Relaxed structures: Fm-3m CdF2(110) on F-43m ZnSe(110)

1 cell of CdF2(110) on 1 of ZnSe(110), with [1-10] along [1-10]; the film is strained by +5.0% and +5.0% in the plane and −5.1% along its normal. The learned potential PET-MAD placed the film on the substrate, for up to three pairs of terminations. DFT then relaxed up to 6 Å on each side of the interface, with the rest of the substrate held and the rest of the film rigid, and the same atoms of each slab alone.

The interface (10 Cd, 20 F, 10 Se and 10 Zn atoms), relaxed in r2SCAN+rVV10:
50
Lattice="3.9914 0 0 0 5.6447 0 0 0 50.4" pbc="T T F"
Se 3.988 4.357 7.027
Zn 1.991 3.236 7.659
Zn 0.001 5.633 9.095
Se 1.995 1.408 9.197
Zn 1.997 2.833 11.195
Se 0.001 4.252 11.152
Zn 0 0 13.165
Se 1.996 1.411 13.165
Zn 1.996 2.822 15.161
Se 0 4.234 15.161
Zn 0 0 17.156
Se 1.996 1.411 17.156
Zn 1.996 2.822 19.152
Se 0 4.234 19.152
Se 1.995 1.394 21.125
Zn 0 5.628 21.166
Zn 1.995 2.829 23.082
Se 3.991 4.229 23.181
Se 1.995 1.408 25.056
Zn 3.991 0.058 25.159
F 0 4.636 26.811
Cd 1.994 2.858 27.217
F 3.99 1.925 27.572
Cd 0 0.121 28.926
F 1.996 4.254 28.858
F 1.996 1.283 29.079
Cd 1.995 2.881 30.739
F 3.991 4.353 30.684
F 3.99 1.597 30.793
Cd 0 0.068 32.524
F 1.996 1.462 32.526
F 1.997 4.319 32.525
F 0.001 1.496 34.33
Cd 1.996 2.891 34.33
F 0 4.284 34.332
Cd 0 0.068 36.135
F 1.996 1.462 36.137
F 1.997 4.319 36.136
F 0.001 1.496 37.941
Cd 1.996 2.891 37.94
F 0 4.284 37.942
Cd 3.989 0.07 39.705
F 1.98 1.462 39.744
F 2.01 4.317 39.742
F 3.955 1.541 41.486
F 0.032 4.241 41.488
Cd 1.995 2.893 41.64
Cd 0.003 0.071 43.154
F 2.074 4.436 43.347
F 1.917 1.357 43.35

The strained slab of Fm-3m CdF2(110) alone (10 Cd and 20 F atoms), relaxed in r2SCAN+rVV10:
30
Lattice="3.9914 0 0 0 5.6447 0 0 0 30.24" pbc="T T F"
F 0.031 1.622 7.024
F 3.948 4.174 7.027
Cd 1.99 2.898 7.207
Cd 3.986 0.076 8.732
F 2.009 1.424 8.866
F 1.974 4.372 8.865
F 0.005 1.509 10.607
Cd 1.993 2.898 10.649
F 3.98 4.289 10.607
Cd 3.991 0.076 12.411
F 1.995 1.469 12.413
F 1.996 4.326 12.411
F 0 1.504 14.217
Cd 1.995 2.898 14.216
F 3.991 4.292 14.218
Cd 3.991 0.076 16.021
F 1.995 1.469 16.023
F 1.996 4.326 16.022
F 0 1.504 17.827
Cd 1.995 2.898 17.826
F 3.991 4.292 17.828
Cd 3.988 0.078 19.591
F 1.979 1.47 19.63
F 2.009 4.325 19.628
F 3.955 1.548 21.372
F 0.031 4.248 21.374
Cd 1.994 2.901 21.526
Cd 0.002 0.079 23.041
F 1.916 1.365 23.236
F 2.073 4.444 23.234
